Relaxed structures from a DFT study of PH2 adsorbed on Rh(211)

They can include metastable forms and reference structures, such as a clean host or a free molecule. Learned potentials proposed many of the starting structures, and made any amorphous part.

A slab (H2PRh72), relaxed in rev-vdW-DF2 with the first 36 atoms held:
75
Lattice="10.4379 0 0 -2.0876 10.227 0 0 0 25" pbc="T T F"
Rh 9.394 0.852 6
Rh 7.307 2.557 6
Rh 5.219 4.261 6
Rh 3.131 5.966 6
Rh 1.044 7.67 6
Rh -1.044 9.375 6
Rh 3.479 0 6.778
Rh 1.392 1.704 6.778
Rh -0.696 3.409 6.778
Rh 7.654 5.114 6.778
Rh 5.567 6.818 6.778
Rh 3.479 8.523 6.778
Rh 5.915 0.852 7.556
Rh 3.827 2.557 7.556
Rh 1.74 4.261 7.556
Rh -0.348 5.966 7.556
Rh 8.002 7.67 7.556
Rh 5.915 9.375 7.556
Rh 0 0 8.334
Rh 8.35 1.704 8.334
Rh 6.263 3.409 8.334
Rh 4.175 5.114 8.334
Rh 2.088 6.818 8.334
Rh 0 8.523 8.334
Rh 2.436 0.852 9.112
Rh 0.348 2.557 9.112
Rh 8.698 4.261 9.112
Rh 6.611 5.966 9.112
Rh 4.523 7.67 9.112
Rh 2.436 9.375 9.112
Rh 6.959 0 9.89
Rh 4.871 1.704 9.89
Rh 2.783 3.409 9.89
Rh 0.696 5.114 9.89
Rh -1.392 6.818 9.89
Rh 6.959 8.523 9.89
Rh 9.382 0.834 10.65
Rh 5.209 4.252 10.648
Rh -1.051 9.363 10.648
Rh 7.292 2.541 10.65
Rh 3.116 5.951 10.656
Rh 1.033 7.652 10.656
Rh 1.371 1.682 11.399
Rh 9.715 3.376 11.411
Rh 7.637 5.089 11.399
Rh 5.548 6.797 11.398
Rh 3.458 8.496 11.403
Rh 1.375 10.204 11.398
Rh 5.91 0.849 12.181
Rh 3.831 2.557 12.175
Rh 1.735 4.256 12.18
Rh -0.351 5.96 12.179
Rh 8.003 7.673 12.175
Rh 5.913 9.369 12.18
Rh 6.253 3.423 13.025
Rh 4.175 5.103 13.03
Rh 2.09 6.821 13.042
Rh -0.01 8.52 13.03
Rh -2.071 10.219 13.024
Rh 8.374 1.733 13.064
Rh 2.436 0.841 13.696
Rh 0.373 2.56 13.729
Rh 8.697 4.286 13.728
Rh 6.6 5.963 13.697
Rh 4.516 7.65 13.702
Rh 2.417 9.364 13.702
Rh 4.829 1.667 14.415
Rh 2.764 3.368 14.416
Rh 0.679 5.092 14.421
Rh 9.01 6.791 14.416
Rh 6.93 8.473 14.415
Rh 4.822 10.166 14.462
P 8.268 1.578 15.305
H 9.427 1.268 16.074
H 7.744 2.65 16.085

A slab (H2PRh72), relaxed in rev-vdW-DF2 with the first 36 atoms held:
75
Lattice="10.4379 0 0 -2.0876 10.227 0 0 0 25" pbc="T T F"
Rh 9.394 0.852 6
Rh 7.307 2.557 6
Rh 5.219 4.261 6
Rh 3.131 5.966 6
Rh 1.044 7.67 6
Rh -1.044 9.375 6
Rh 3.479 0 6.778
Rh 1.392 1.704 6.778
Rh -0.696 3.409 6.778
Rh 7.654 5.114 6.778
Rh 5.567 6.818 6.778
Rh 3.479 8.523 6.778
Rh 5.915 0.852 7.556
Rh 3.827 2.557 7.556
Rh 1.74 4.261 7.556
Rh -0.348 5.966 7.556
Rh 8.002 7.67 7.556
Rh 5.915 9.375 7.556
Rh 0 0 8.334
Rh 8.35 1.704 8.334
Rh 6.263 3.409 8.334
Rh 4.175 5.114 8.334
Rh 2.088 6.818 8.334
Rh 0 8.523 8.334
Rh 2.436 0.852 9.112
Rh 0.348 2.557 9.112
Rh 8.698 4.261 9.112
Rh 6.611 5.966 9.112
Rh 4.523 7.67 9.112
Rh 2.436 9.375 9.112
Rh 6.959 0 9.89
Rh 4.871 1.704 9.89
Rh 2.783 3.409 9.89
Rh 0.696 5.114 9.89
Rh -1.392 6.818 9.89
Rh 6.959 8.523 9.89
Rh 9.385 0.838 10.656
Rh 7.296 2.544 10.659
Rh 5.206 4.25 10.656
Rh 3.119 5.952 10.656
Rh 1.033 7.656 10.657
Rh -1.055 9.36 10.656
Rh 1.377 1.679 11.398
Rh 9.727 3.386 11.397
Rh 7.635 5.095 11.397
Rh 5.545 6.798 11.398
Rh 3.46 8.502 11.402
Rh 1.376 10.204 11.402
Rh 5.917 0.855 12.19
Rh 3.831 2.554 12.184
Rh 1.746 4.253 12.183
Rh -0.348 5.965 12.179
Rh 7.993 7.675 12.183
Rh 5.912 9.378 12.184
Rh 8.352 1.706 13.033
Rh 6.264 3.411 13.033
Rh 4.175 5.109 13.039
Rh 2.086 6.817 13.042
Rh -0.001 8.52 13.042
Rh 8.345 10.226 13.039
Rh 2.416 0.84 13.694
Rh 0.341 2.548 13.695
Rh 8.694 4.257 13.695
Rh 6.604 5.958 13.695
Rh 4.515 7.649 13.694
Rh 2.418 9.354 13.701
Rh 2.748 3.367 14.419
Rh 0.661 5.069 14.415
Rh 9.01 6.775 14.415
Rh 6.924 8.48 14.42
Rh 4.827 1.683 14.469
Rh 4.859 10.179 14.469
P 6.06 1.03 16.241
H 6.832 1.976 16.975
H 5.467 0.304 17.312

A slab (H2PRh72), relaxed in rev-vdW-DF2 with the first 36 atoms held:
75
Lattice="10.4379 0 0 -2.0876 10.227 0 0 0 25" pbc="T T F"
Rh 9.394 0.852 6
Rh 7.307 2.557 6
Rh 5.219 4.261 6
Rh 3.131 5.966 6
Rh 1.044 7.67 6
Rh -1.044 9.375 6
Rh 3.479 0 6.778
Rh 1.392 1.704 6.778
Rh -0.696 3.409 6.778
Rh 7.654 5.114 6.778
Rh 5.567 6.818 6.778
Rh 3.479 8.523 6.778
Rh 5.915 0.852 7.556
Rh 3.827 2.557 7.556
Rh 1.74 4.261 7.556
Rh -0.348 5.966 7.556
Rh 8.002 7.67 7.556
Rh 5.915 9.375 7.556
Rh 0 0 8.334
Rh 8.35 1.704 8.334
Rh 6.263 3.409 8.334
Rh 4.175 5.114 8.334
Rh 2.088 6.818 8.334
Rh 0 8.523 8.334
Rh 2.436 0.852 9.112
Rh 0.348 2.557 9.112
Rh 8.698 4.261 9.112
Rh 6.611 5.966 9.112
Rh 4.523 7.67 9.112
Rh 2.436 9.375 9.112
Rh 6.959 0 9.89
Rh 4.871 1.704 9.89
Rh 2.783 3.409 9.89
Rh 0.696 5.114 9.89
Rh -1.392 6.818 9.89
Rh 6.959 8.523 9.89
Rh 9.384 0.838 10.655
Rh 7.295 2.546 10.659
Rh 5.21 4.252 10.659
Rh 3.123 5.951 10.661
Rh 1.033 7.657 10.661
Rh -1.051 9.365 10.661
Rh 1.372 1.682 11.395
Rh 9.717 3.392 11.397
Rh 7.629 5.096 11.413
Rh 5.55 6.791 11.408
Rh 3.463 8.496 11.394
Rh 1.379 10.212 11.388
Rh 5.913 0.85 12.175
Rh 3.826 2.555 12.177
Rh 1.735 4.26 12.179
Rh -0.354 5.966 12.181
Rh 8.003 7.662 12.186
Rh 5.92 9.363 12.178
Rh 8.35 1.7 13.037
Rh 6.259 3.394 13.039
Rh 4.174 5.109 13.044
Rh 2.081 6.818 13.042
Rh 0.004 8.523 13.035
Rh -2.084 10.221 13.041
Rh 2.427 0.84 13.695
Rh 0.346 2.542 13.693
Rh 8.712 4.233 13.689
Rh 4.497 7.667 13.691
Rh 2.425 9.368 13.692
Rh 6.562 5.942 13.785
Rh 4.831 1.656 14.416
Rh 2.75 3.363 14.414
Rh 0.682 5.06 14.418
Rh 6.902 8.538 14.427
Rh 4.831 10.191 14.41
Rh -1.386 6.791 14.476
P 7.422 6.06 15.867
H 7.538 4.865 16.639
H 6.833 6.892 16.87

A slab (H2PRh72), relaxed in rev-vdW-DF2 with the first 36 atoms held:
75
Lattice="10.4379 0 0 -2.0876 10.227 0 0 0 25" pbc="T T F"
Rh 9.394 0.852 6
Rh 7.307 2.557 6
Rh 5.219 4.261 6
Rh 3.131 5.966 6
Rh 1.044 7.67 6
Rh -1.044 9.375 6
Rh 3.479 0 6.778
Rh 1.392 1.704 6.778
Rh -0.696 3.409 6.778
Rh 7.654 5.114 6.778
Rh 5.567 6.818 6.778
Rh 3.479 8.523 6.778
Rh 5.915 0.852 7.556
Rh 3.827 2.557 7.556
Rh 1.74 4.261 7.556
Rh -0.348 5.966 7.556
Rh 8.002 7.67 7.556
Rh 5.915 9.375 7.556
Rh 0 0 8.334
Rh 8.35 1.704 8.334
Rh 6.263 3.409 8.334
Rh 4.175 5.114 8.334
Rh 2.088 6.818 8.334
Rh 0 8.523 8.334
Rh 2.436 0.852 9.112
Rh 0.348 2.557 9.112
Rh 8.698 4.261 9.112
Rh 6.611 5.966 9.112
Rh 4.523 7.67 9.112
Rh 2.436 9.375 9.112
Rh 6.959 0 9.89
Rh 4.871 1.704 9.89
Rh 2.783 3.409 9.89
Rh 0.696 5.114 9.89
Rh -1.392 6.818 9.89
Rh 6.959 8.523 9.89
Rh 9.385 0.835 10.646
Rh 7.296 2.543 10.647
Rh 5.204 4.249 10.645
Rh 3.119 5.953 10.653
Rh 1.03 7.655 10.655
Rh -1.052 9.358 10.654
Rh 1.373 1.681 11.393
Rh 9.713 3.385 11.413
Rh 7.632 5.085 11.413
Rh 5.55 6.792 11.398
Rh 3.459 8.497 11.403
Rh 1.377 10.209 11.395
Rh 5.907 0.842 12.172
Rh 3.827 2.553 12.18
Rh 1.739 4.26 12.174
Rh -0.354 5.961 12.182
Rh 8 7.667 12.18
Rh 5.913 9.373 12.179
Rh 4.17 5.104 13.025
Rh 2.09 6.816 13.037
Rh 0.003 8.529 13.038
Rh 8.345 10.221 13.028
Rh 8.401 1.701 13.056
Rh 6.249 3.449 13.053
Rh 2.405 0.83 13.69
Rh 0.381 2.555 13.706
Rh 6.577 5.998 13.734
Rh 4.508 7.638 13.69
Rh 2.415 9.355 13.702
Rh 8.729 4.263 13.767
Rh 2.758 3.363 14.419
Rh 0.705 5.078 14.417
Rh -1.391 6.84 14.422
Rh 6.912 8.503 14.421
Rh 4.802 1.655 14.457
Rh 4.835 10.153 14.456
P 7.026 2.21 14.848
H 7.91 5.458 14.927
H 7.476 2.769 16.087
